Relaxed structures: Fm-3m Al(110) on P63/mcm Zr5Si3(10-10)

12 cells of Al(110) on 3 of Zr5Si3(10-10), with [1-1-2] along [1-213]; the film is strained by +0.4% and −1.3% in the plane and +0.8% along its normal. The learned potential PET-MAD placed the film on the substrate, for up to three pairs of terminations. DFT then relaxed up to 6 Å on each side of the interface, with the rest of the substrate held and the rest of the film rigid, and the same atoms of each slab alone.

The interface (Al108Si36Zr60), relaxed in r2SCAN+rVV10:
204
Lattice="5.5519 7.9853 0 -11.1038 7.9853 0 0 0 38.4" pbc="T T F"
Zr -6.945 6.162 6.559
Zr -1.393 6.162 6.559
Zr 4.159 6.162 6.559
Si -9.721 7.08 6.556
Si -4.169 7.08 6.556
Si 1.383 7.08 6.556
Si -6.938 8.893 6.558
Si -1.386 8.893 6.558
Si 4.166 8.893 6.558
Zr -9.718 9.81 6.56
Zr -4.166 9.81 6.56
Zr 1.386 9.81 6.56
Zr -1.388 2.984 8.215
Zr -4.164 5.001 8.214
Zr 1.388 5.001 8.214
Zr -6.94 10.969 8.215
Zr -1.388 10.969 8.215
Zr -4.164 12.986 8.214
Zr 0.001 0 8.832
Zr -8.328 7.986 8.829
Zr -5.551 7.985 8.832
Zr -2.776 7.986 8.829
Zr 0 7.985 8.832
Zr 2.776 7.986 8.829
Si 1.389 2.439 9.153
Si -6.94 5.546 9.153
Si -1.388 5.546 9.153
Si -4.163 10.424 9.153
Si 1.389 10.424 9.153
Si -6.94 13.531 9.153
Si -1.387 1.565 10.71
Si -4.162 6.419 10.709
Si 1.39 6.419 10.709
Si -6.939 9.55 10.71
Si -1.387 9.55 10.71
Si -4.162 14.404 10.709
Zr -5.551 3.993 11.084
Zr -2.776 3.994 11.083
Zr 0.001 3.993 11.084
Zr 2.776 3.994 11.083
Zr -5.551 11.979 11.084
Zr -2.776 11.979 11.083
Zr -6.94 6.972 11.637
Zr -1.388 6.972 11.637
Zr 4.164 6.972 11.637
Zr -9.716 8.999 11.637
Zr -4.164 8.999 11.637
Zr 1.388 8.999 11.637
Zr -1.388 2.027 13.392
Si -4.164 3.107 13.392
Si 1.388 3.107 13.392
Si -1.388 4.878 13.392
Zr -4.164 5.958 13.392
Zr 1.388 5.958 13.392
Zr -6.94 10.012 13.392
Zr -1.388 10.012 13.392
Si -4.164 11.092 13.392
Si -6.94 12.864 13.392
Si -1.388 12.864 13.392
Zr -4.164 13.943 13.392
Zr -6.946 7.021 15.089
Zr -1.395 7.009 15.079
Zr 4.166 6.995 15.11
Zr -9.715 8.969 15.117
Zr -4.163 8.968 15.117
Zr 1.395 8.953 15.063
Zr -5.555 3.993 15.662
Zr -2.775 3.992 15.652
Zr 0.006 3.986 15.689
Zr -8.325 11.972 15.705
Zr -5.555 11.969 15.711
Zr -2.785 11.97 15.688
Si -1.389 1.556 16.09
Si -4.157 6.437 16.11
Si 1.386 6.424 16.092
Si -1.391 9.527 16.095
Si -4.167 14.411 16.113
Si -6.936 9.556 16.154
Si -6.935 5.57 17.43
Si -1.423 5.579 17.417
Si 1.394 10.394 17.398
Si 1.399 2.419 17.518
Si -4.164 10.385 17.506
Si -6.938 13.539 17.51
Zr 2.786 7.984 18.028
Zr -0.008 0.021 18.059
Zr -8.346 7.974 18.078
Zr -5.555 7.967 18.098
Zr -2.776 7.994 18.103
Zr 0.011 7.974 18.051
Zr -4.166 4.96 18.54
Zr -1.325 10.985 18.519
Zr -1.398 3.032 18.559
Zr 1.353 4.98 18.575
Zr -4.147 12.944 18.593
Zr -6.974 10.998 18.756
Al -6.989 5.888 19.837
Al -1.319 6.039 19.794
Al 1.442 9.984 19.78
Al 4.232 6.151 19.926
Al -4.376 9.854 19.94
Al -9.667 9.995 19.995
Al -9.661 7.191 20.518
Al 4.021 8.851 20.55
Al 1.346 7.176 20.555
Al -6.998 8.502 20.597
Al -0.974 8.897 20.602
Al -4.408 6.965 20.668
Al -2.792 4.048 20.977
Al -2.663 11.673 20.969
Al -5.494 3.955 21.109
Al -0.084 4.017 21.067
Al -5.437 12.119 21.08
Al 2.473 4.676 21.267
Al -7.416 10.554 22.103
Al -2.036 6.454 22.246
Al -3.061 9.225 22.193
Al 1.537 9.661 22.425
Al -6.665 6.243 22.504
Al -5.634 15.761 22.648
Al 2.954 7.052 22.677
Al -3.718 13.479 22.697
Al -1.423 2.322 22.829
Al -8.585 8.26 23.027
Al 1.249 3.108 23.274
Al 0.445 5.883 23.257
Al -0.684 8.559 23.409
Al -1.575 11.427 23.401
Al -3.373 4.372 23.514
Al -4.335 7.22 23.476
Al -5.246 9.972 23.534
Al -6.301 12.868 23.453
Al -0.104 1.253 24.942
Al -1.021 3.96 24.919
Al -5.705 5.254 24.905
Al 2.56 5.258 24.883
Al -1.972 6.562 24.927
Al -6.623 7.87 24.881
Al 1.698 7.955 24.859
Al -2.896 9.276 24.922
Al 0.742 10.533 24.912
Al -7.585 10.553 24.869
Al -3.871 11.923 24.928
Al -4.719 14.622 24.965
Al -2.453 1.925 26.366
Al 1.248 3.256 26.366
Al -3.378 4.587 26.366
Al -8.005 5.917 26.366
Al 0.323 5.917 26.366
Al -4.304 7.248 26.366
Al 4.024 7.248 26.366
Al -8.93 8.579 26.366
Al -0.602 8.579 26.366
Al -5.229 9.91 26.366
Al -1.528 11.241 26.366
Al -6.154 12.572 26.366
Al -0.141 1.257 27.809
Al -1.066 3.918 27.809
Al -5.693 5.249 27.809
Al 2.635 5.249 27.809
Al -1.992 6.58 27.809
Al -6.618 7.911 27.809
Al 1.71 7.911 27.809
Al -2.917 9.242 27.809
Al -7.543 10.573 27.809
Al 0.784 10.573 27.809
Al -3.842 11.904 27.809
Al -4.767 14.565 27.809
Al -2.452 1.92 29.192
Al 1.249 3.251 29.192
Al -3.377 4.582 29.192
Al -8.004 5.912 29.192
Al 0.324 5.912 29.192
Al -4.303 7.243 29.192
Al 4.025 7.243 29.192
Al -8.929 8.574 29.192
Al -0.602 8.574 29.192
Al -5.228 9.905 29.192
Al -1.527 11.236 29.192
Al -6.153 12.567 29.192
Al -0.137 1.25 30.663
Al -1.063 3.912 30.663
Al -5.689 5.242 30.663
Al 2.639 5.242 30.663
Al -1.988 6.573 30.663
Al -6.615 7.904 30.663
Al 1.713 7.904 30.663
Al -2.913 9.235 30.663
Al -7.54 10.566 30.663
Al 0.788 10.566 30.663
Al -3.839 11.897 30.663
Al -4.764 14.559 30.663
Al -2.448 1.914 31.999
Al 1.253 3.245 31.999
Al -3.373 4.576 31.999
Al -8 5.906 31.999
Al 0.328 5.906 31.999
Al -4.299 7.237 31.999
Al 4.029 7.237 31.999
Al -8.925 8.568 31.999
Al -0.597 8.568 31.999
Al -5.224 9.899 31.999
Al -1.523 11.23 31.999
Al -6.149 12.561 31.999

The strained slab of Fm-3m Al(110) alone (Al108), relaxed in r2SCAN+rVV10:
108
Lattice="5.5519 7.9853 0 -11.1038 7.9853 0 0 0 25.6" pbc="T T F"
Al -2.415 1.9 7.079
Al 1.287 3.231 7.079
Al -3.34 4.562 7.079
Al -7.967 5.893 7.079
Al 0.361 5.893 7.079
Al -4.265 7.224 7.079
Al 4.063 7.224 7.079
Al -8.892 8.555 7.079
Al -0.564 8.555 7.079
Al -5.191 9.886 7.079
Al -1.489 11.217 7.079
Al -6.116 12.547 7.079
Al -0.101 1.235 8.436
Al -1.027 3.897 8.436
Al -5.653 5.228 8.436
Al 2.675 5.228 8.436
Al -1.952 6.559 8.436
Al -6.579 7.89 8.436
Al 1.749 7.89 8.436
Al -2.877 9.22 8.436
Al -7.504 10.551 8.436
Al 0.824 10.551 8.436
Al -3.803 11.882 8.436
Al -4.728 14.544 8.436
Al -2.415 1.902 9.911
Al 1.286 3.232 9.911
Al -3.34 4.563 9.911
Al -7.967 5.894 9.911
Al 0.361 5.894 9.911
Al -4.266 7.225 9.911
Al 4.062 7.225 9.911
Al -8.892 8.556 9.911
Al -0.564 8.556 9.911
Al -5.191 9.887 9.911
Al -1.49 11.218 9.911
Al -6.116 12.549 9.911
Al -0.102 1.237 11.323
Al -1.027 3.899 11.323
Al -5.654 5.23 11.323
Al 2.674 5.23 11.323
Al -1.953 6.561 11.323
Al -6.579 7.891 11.323
Al 1.749 7.891 11.323
Al -2.878 9.222 11.323
Al -7.505 10.553 11.323
Al 0.823 10.553 11.323
Al -3.803 11.884 11.323
Al -4.729 14.546 11.323
Al -2.416 1.904 12.793
Al 1.286 3.235 12.793
Al -3.341 4.566 12.793
Al -7.968 5.897 12.793
Al 0.36 5.897 12.793
Al -4.266 7.228 12.793
Al 4.062 7.228 12.793
Al -8.893 8.559 12.793
Al -0.565 8.559 12.793
Al -5.191 9.889 12.793
Al -1.49 11.22 12.793
Al -6.117 12.551 12.793
Al -0.103 1.236 14.236
Al -1.029 3.898 14.236
Al -5.655 5.229 14.236
Al 2.673 5.229 14.236
Al -1.954 6.56 14.236
Al -6.581 7.89 14.236
Al 1.747 7.89 14.236
Al -2.879 9.221 14.236
Al -7.506 10.552 14.236
Al 0.822 10.552 14.236
Al -3.805 11.883 14.236
Al -4.73 14.545 14.236
Al -2.415 1.899 15.619
Al 1.287 3.23 15.619
Al -3.34 4.561 15.619
Al -7.967 5.892 15.619
Al 0.361 5.892 15.619
Al -4.265 7.223 15.619
Al 4.063 7.223 15.619
Al -8.892 8.553 15.619
Al -0.564 8.553 15.619
Al -5.191 9.884 15.619
Al -1.489 11.215 15.619
Al -6.116 12.546 15.619
Al -0.1 1.229 17.09
Al -1.025 3.891 17.09
Al -5.652 5.222 17.09
Al 2.676 5.222 17.09
Al -1.95 6.553 17.09
Al -6.577 7.884 17.09
Al 1.751 7.884 17.09
Al -2.876 9.214 17.09
Al -7.502 10.545 17.09
Al 0.825 10.545 17.09
Al -3.801 11.876 17.09
Al -4.727 14.538 17.09
Al -2.411 1.893 18.426
Al 1.291 3.224 18.426
Al -3.336 4.555 18.426
Al -7.962 5.886 18.426
Al 0.365 5.886 18.426
Al -4.261 7.217 18.426
Al 4.067 7.217 18.426
Al -8.888 8.548 18.426
Al -0.56 8.548 18.426
Al -5.187 9.879 18.426
Al -1.485 11.209 18.426
Al -6.112 12.54 18.426

The interface (Al108Si36Zr60), relaxed in r2SCAN+rVV10:
204
Lattice="5.5519 7.9853 0 -11.1038 7.9853 0 0 0 38.4" pbc="T T F"
Zr -1.39 2.934 6.732
Zr -4.166 5.057 6.732
Zr 1.386 5.057 6.732
Zr -6.942 10.919 6.732
Zr -1.39 10.919 6.732
Zr -4.166 13.042 6.732
Zr 0.003 0.003 7.164
Zr -8.33 7.988 7.161
Zr -5.549 7.988 7.164
Zr -2.778 7.988 7.161
Zr 0.003 7.988 7.164
Zr 2.774 7.988 7.161
Si 1.391 2.45 7.442
Si -6.938 5.539 7.439
Si -1.386 5.539 7.439
Si -4.161 10.436 7.442
Si 1.391 10.436 7.442
Si -6.938 13.524 7.439
Si -1.387 1.529 9.089
Si -4.162 6.458 9.088
Si 1.39 6.458 9.088
Si -6.939 9.514 9.089
Si -1.387 9.514 9.089
Si -4.162 14.443 9.088
Zr -5.552 3.994 9.426
Zr -2.776 3.995 9.424
Zr 0 3.994 9.426
Zr 2.776 3.995 9.424
Zr -5.552 11.979 9.426
Zr -2.776 11.98 9.424
Zr -6.942 6.963 10.004
Zr -1.39 6.963 10.004
Zr 4.162 6.963 10.004
Zr -9.717 9.007 10.005
Zr -4.165 9.007 10.005
Zr 1.387 9.007 10.005
Zr -1.388 2.027 11.748
Si -4.164 3.107 11.748
Si 1.388 3.107 11.748
Si -1.388 4.878 11.748
Zr -4.164 5.958 11.748
Zr 1.388 5.958 11.748
Zr -6.94 10.012 11.748
Zr -1.388 10.012 11.748
Si -4.164 11.092 11.748
Si -6.94 12.864 11.748
Si -1.388 12.864 11.748
Zr -4.164 13.943 11.748
Zr -6.94 6.972 13.504
Zr -1.388 6.972 13.504
Zr 4.164 6.972 13.504
Zr -9.716 8.999 13.504
Zr -4.164 8.999 13.504
Zr 1.388 8.999 13.504
Zr -5.55 11.97 14.044
Zr -2.769 11.984 14.046
Zr -2.775 3.984 14.085
Zr -0.003 3.994 14.073
Zr 2.772 3.985 14.06
Zr 0.009 11.969 14.066
Si -1.376 1.543 14.427
Si -4.172 6.411 14.438
Si 1.401 6.433 14.432
Si -1.386 9.535 14.409
Si -6.937 9.555 14.423
Si -4.175 14.415 14.415
Si -6.928 13.531 15.92
Si 1.404 2.42 15.998
Si -6.897 5.564 15.967
Si -1.401 5.563 15.994
Si -4.184 10.436 15.969
Si 1.383 10.419 16.048
Zr -8.307 7.987 16.315
Zr -5.561 8.004 16.324
Zr -2.806 7.994 16.308
Zr -11.078 7.998 16.38
Zr -0.008 7.976 16.366
Zr 2.795 7.992 16.37
Zr -1.403 11.01 16.819
Zr -4.114 12.983 16.847
Zr -1.345 3.008 16.89
Zr 1.377 4.949 16.888
Zr -4.144 4.984 17.003
Zr -6.971 10.997 16.951
Si -1.546 8.989 18.429
Si -9.52 7.059 18.543
Si -4.207 7.21 18.544
Zr -6.641 14.088 18.535
Si 1.424 6.972 18.562
Si -6.924 8.82 18.56
Si -1.38 1.015 18.669
Zr -6.872 6.025 18.708
Zr -1.571 6.225 18.734
Zr -4.169 10.021 18.706
Zr 1.081 9.741 18.829
Zr -9.607 9.783 18.774
Al -2.562 3.549 19.391
Al -0.053 3.956 19.418
Al 2.473 4.516 19.565
Al -1.584 11.257 19.823
Al -3.969 12.892 19.864
Al -6.566 10.905 20.017
Al -4.396 5.165 20.11
Al 3.008 7.682 20.431
Al -5.407 8.008 20.595
Al -1.039 8.6 20.738
Al -5.201 15.643 20.725
Al 0.221 6.244 20.792
Al -8.078 7.959 20.831
Al -6.537 13.439 21.178
Al -0.649 1.974 21.309
Al -8.874 10.646 21.499
Al -6.623 5.543 21.63
Al -2.723 6.816 21.736
Al -3.413 9.487 21.666
Al 0.364 10.874 21.673
Al -1.662 4.374 21.774
Al -4.694 11.699 22.084
Al 2.102 5.345 22.224
Al 1.173 8.336 22.154
Al -6.522 9.723 22.645
Al -3.461 14.109 22.837
Al -4.104 4.883 23.148
Al 3.694 7.6 23.066
Al -2.153 11.49 23.142
Al -2.94 2.288 23.246
Al -5.028 7.502 23.223
Al -9.755 8.722 23.18
Al 0.477 3.478 23.37
Al -0.356 6.198 23.404
Al -1.283 8.857 23.391
Al -6.776 12.576 23.542
Al -6.44 5.503 24.59
Al -3.677 9.511 24.608
Al -2.727 6.849 24.689
Al -7.369 8.074 24.657
Al -8.266 10.683 24.664
Al 0.148 10.85 24.659
Al -5.413 14.769 24.727
Al -0.811 1.49 24.767
Al -1.766 4.202 24.761
Al 1.969 5.508 24.826
Al 1.097 8.177 24.788
Al -4.422 12.176 24.773
Al 0.569 3.495 26.182
Al -4.058 4.826 26.182
Al -0.357 6.157 26.182
Al -4.983 7.488 26.182
Al 3.345 7.488 26.182
Al -9.61 8.819 26.182
Al -1.282 8.819 26.182
Al -5.909 10.149 26.182
Al 2.419 10.149 26.182
Al -2.207 11.48 26.182
Al -6.834 12.811 26.182
Al -3.133 14.142 26.182
Al -0.82 1.496 27.625
Al -1.746 4.158 27.625
Al -6.372 5.489 27.625
Al 1.956 5.489 27.625
Al -2.671 6.819 27.625
Al -7.298 8.15 27.625
Al 1.03 8.15 27.625
Al -3.596 9.481 27.625
Al -8.223 10.812 27.625
Al 0.105 10.812 27.625
Al -4.522 12.143 27.625
Al -5.447 14.805 27.625
Al 0.57 3.49 29.007
Al -4.057 4.821 29.007
Al -0.356 6.152 29.007
Al -4.982 7.483 29.007
Al 3.346 7.483 29.007
Al -9.609 8.813 29.007
Al -1.281 8.813 29.007
Al -5.908 10.144 29.007
Al 2.42 10.144 29.007
Al -2.206 11.475 29.007
Al -6.833 12.806 29.007
Al -3.132 14.137 29.007
Al -0.817 1.489 30.479
Al -1.742 4.151 30.479
Al -6.369 5.482 30.479
Al 1.959 5.482 30.479
Al -2.668 6.813 30.479
Al -7.294 8.143 30.479
Al 1.034 8.143 30.479
Al -3.593 9.474 30.479
Al -8.22 10.805 30.479
Al 0.108 10.805 30.479
Al -4.518 12.136 30.479
Al -5.444 14.798 30.479
Al 0.574 3.484 31.814
Al -4.053 4.815 31.814
Al -0.352 6.146 31.814
Al -4.978 7.477 31.814
Al 3.35 7.477 31.814
Al -9.605 8.807 31.814
Al -1.277 8.807 31.814
Al -5.904 10.138 31.814
Al 2.424 10.138 31.814
Al -2.202 11.469 31.814
Al -6.829 12.8 31.814
Al -3.128 14.131 31.814

The interface (Al108Si36Zr60), relaxed in r2SCAN+rVV10:
204
Lattice="5.5519 7.9853 0 -11.1038 7.9853 0 0 0 38.4" pbc="T T F"
Si 1.388 2.424 6.505
Si -6.94 5.566 6.509
Si -1.388 5.566 6.509
Si -4.164 10.409 6.505
Si 1.388 10.409 6.505
Si -6.94 13.552 6.509
Zr -11.1 7.989 6.862
Zr -8.335 7.99 6.866
Zr -5.548 7.989 6.862
Zr -2.783 7.99 6.866
Zr 0.004 7.989 6.862
Zr 2.769 7.99 6.866
Zr -1.388 2.988 7.347
Zr -4.17 5.007 7.341
Zr 1.382 5.007 7.341
Zr -6.94 10.973 7.347
Zr -1.388 10.973 7.347
Zr -4.17 12.992 7.341
Si -9.717 7.067 9.121
Si -4.166 7.067 9.121
Si 1.386 7.067 9.121
Si -6.94 8.903 9.121
Si -1.388 8.903 9.121
Si 4.164 8.903 9.121
Zr -6.942 6.011 9.182
Zr -1.39 6.011 9.182
Zr 4.162 6.011 9.182
Zr -9.717 9.961 9.18
Zr -4.165 9.961 9.18
Zr 1.387 9.961 9.18
Zr -1.392 2.982 10.896
Zr -4.165 5.004 10.896
Zr 1.386 5.004 10.896
Zr -6.944 10.967 10.896
Zr -1.392 10.967 10.896
Zr -4.165 12.989 10.896
Zr 0 0 11.445
Zr -8.328 7.985 11.445
Zr -5.552 7.985 11.445
Zr -2.776 7.985 11.445
Zr 0 7.985 11.445
Zr 2.776 7.985 11.445
Si 1.388 2.439 11.831
Si -6.94 5.546 11.831
Si -1.388 5.546 11.831
Si -4.164 10.424 11.831
Si 1.388 10.424 11.831
Si -6.94 13.531 11.831
Si -1.388 1.553 13.365
Si -4.164 6.432 13.365
Si 1.388 6.432 13.365
Si -6.94 9.539 13.365
Si -1.388 9.539 13.365
Si -4.164 14.417 13.365
Zr -5.552 3.993 13.75
Zr -2.776 3.993 13.75
Zr 0 3.993 13.75
Zr 2.776 3.993 13.75
Zr -5.552 11.978 13.75
Zr -2.776 11.978 13.75
Zr -6.942 6.967 14.288
Zr -1.39 6.985 14.318
Zr 4.154 6.971 14.306
Zr -9.706 8.993 14.328
Zr -4.169 8.993 14.302
Zr 1.4 9 14.29
Si -4.163 3.1 16.044
Zr -4.147 5.958 16.02
Zr 1.385 5.953 16.028
Zr -6.955 10.03 16.048
Zr -1.386 9.991 16.02
Si -1.374 12.852 16.039
Zr -4.163 13.94 16.028
Zr -1.375 2.037 16.053
Si 1.409 3.118 16.085
Si -1.378 4.913 16.079
Si -4.164 11.077 16.053
Si -6.958 12.855 16.067
Zr -6.973 7.049 17.651
Zr 1.394 8.957 17.733
Zr 4.166 6.976 17.779
Zr -4.218 8.956 17.791
Zr -9.735 9.061 17.891
Zr -1.345 6.933 17.989
Zr 0.017 11.914 18.349
Zr -2.771 12.008 18.347
Zr -2.754 3.976 18.358
Zr 0.01 3.999 18.39
Zr -5.559 11.957 18.365
Zr 2.783 4.017 18.495
Si -4.2 6.356 18.626
Si 1.399 6.438 18.646
Si -1.494 9.56 18.626
Si -1.394 1.579 18.739
Si -6.926 9.533 18.702
Si -4.23 14.424 18.663
Al -6.894 5.859 20.166
Al 3.068 7.772 20.255
Al -8.648 8.074 20.306
Al 1.77 10.117 20.302
Al -4.342 10.297 20.324
Al -6.579 13.591 20.406
Al 1.307 2.552 20.588
Al -0.225 5.843 20.581
Al -4.592 7.671 20.655
Al -0.791 8.451 20.689
Al -4.007 4.817 20.778
Al -1.682 11.168 20.81
Al -3.927 12.919 20.825
Al -1.449 3.5 21.019
Al -6.975 10.935 20.978
Al 2.205 5.002 21.671
Al -0.516 1.188 22.01
Al -2.355 6.54 22.086
Al -6.844 7.894 22.133
Al 1.329 7.839 22.157
Al -5.067 14.731 22.243
Al -3.023 9.208 22.26
Al 0.367 10.55 22.385
Al -6.014 5.224 22.453
Al -5.545 10.05 23.223
Al -6.551 12.572 23.292
Al -2.723 1.983 23.35
Al 0.968 3.194 23.363
Al -0.012 5.732 23.37
Al 3.638 7.202 23.401
Al -9.162 8.671 23.362
Al -3.628 4.562 23.534
Al -2.853 13.852 23.477
Al -4.607 7.295 23.571
Al -0.881 8.464 23.635
Al -1.929 11.275 23.62
Al 2.335 5.217 24.827
Al -0.45 1.237 24.859
Al -1.338 3.87 24.884
Al -2.298 6.521 24.943
Al -6.954 7.941 24.901
Al 1.431 7.863 24.928
Al -7.849 10.567 24.854
Al -4.267 11.895 24.865
Al -5.118 14.543 24.934
Al -3.273 9.259 24.972
Al 0.481 10.55 25.022
Al -6.016 5.25 25.059
Al 0.923 3.238 26.373
Al -3.704 4.569 26.373
Al -0.003 5.9 26.373
Al -4.629 7.231 26.373
Al 3.699 7.231 26.373
Al -9.256 8.562 26.373
Al -0.928 8.561 26.373
Al -5.555 9.892 26.373
Al 2.773 9.892 26.373
Al -1.853 11.223 26.373
Al -6.48 12.554 26.373
Al -2.779 13.885 26.373
Al -0.466 1.239 27.816
Al -1.392 3.901 27.816
Al -6.018 5.231 27.816
Al 2.31 5.231 27.816
Al -2.317 6.562 27.816
Al -6.944 7.893 27.816
Al 1.384 7.893 27.816
Al -3.242 9.224 27.816
Al -7.869 10.555 27.816
Al 0.459 10.555 27.816
Al -4.168 11.886 27.816
Al -5.093 14.548 27.816
Al 0.924 3.233 29.199
Al -3.703 4.564 29.199
Al -0.002 5.895 29.199
Al -4.628 7.226 29.199
Al 3.7 7.225 29.199
Al -9.255 8.556 29.199
Al -0.927 8.556 29.199
Al -5.554 9.887 29.199
Al 2.774 9.887 29.199
Al -1.852 11.218 29.199
Al -6.479 12.549 29.199
Al -2.777 13.88 29.199
Al -0.463 1.232 30.671
Al -1.388 3.894 30.671
Al -6.015 5.225 30.671
Al 2.313 5.225 30.671
Al -2.313 6.556 30.671
Al -6.94 7.886 30.671
Al 1.388 7.886 30.671
Al -3.239 9.217 30.671
Al -7.865 10.548 30.671
Al 0.463 10.548 30.671
Al -4.164 11.879 30.671
Al -5.089 14.541 30.671
Al 0.928 3.227 32.006
Al -3.699 4.558 32.006
Al 0.003 5.889 32.006
Al -4.624 7.22 32.006
Al 3.704 7.22 32.006
Al -9.251 8.55 32.006
Al -0.923 8.55 32.006
Al -5.549 9.881 32.006
Al 2.779 9.881 32.006
Al -1.848 11.212 32.006
Al -6.475 12.543 32.006
Al -2.773 13.874 32.006
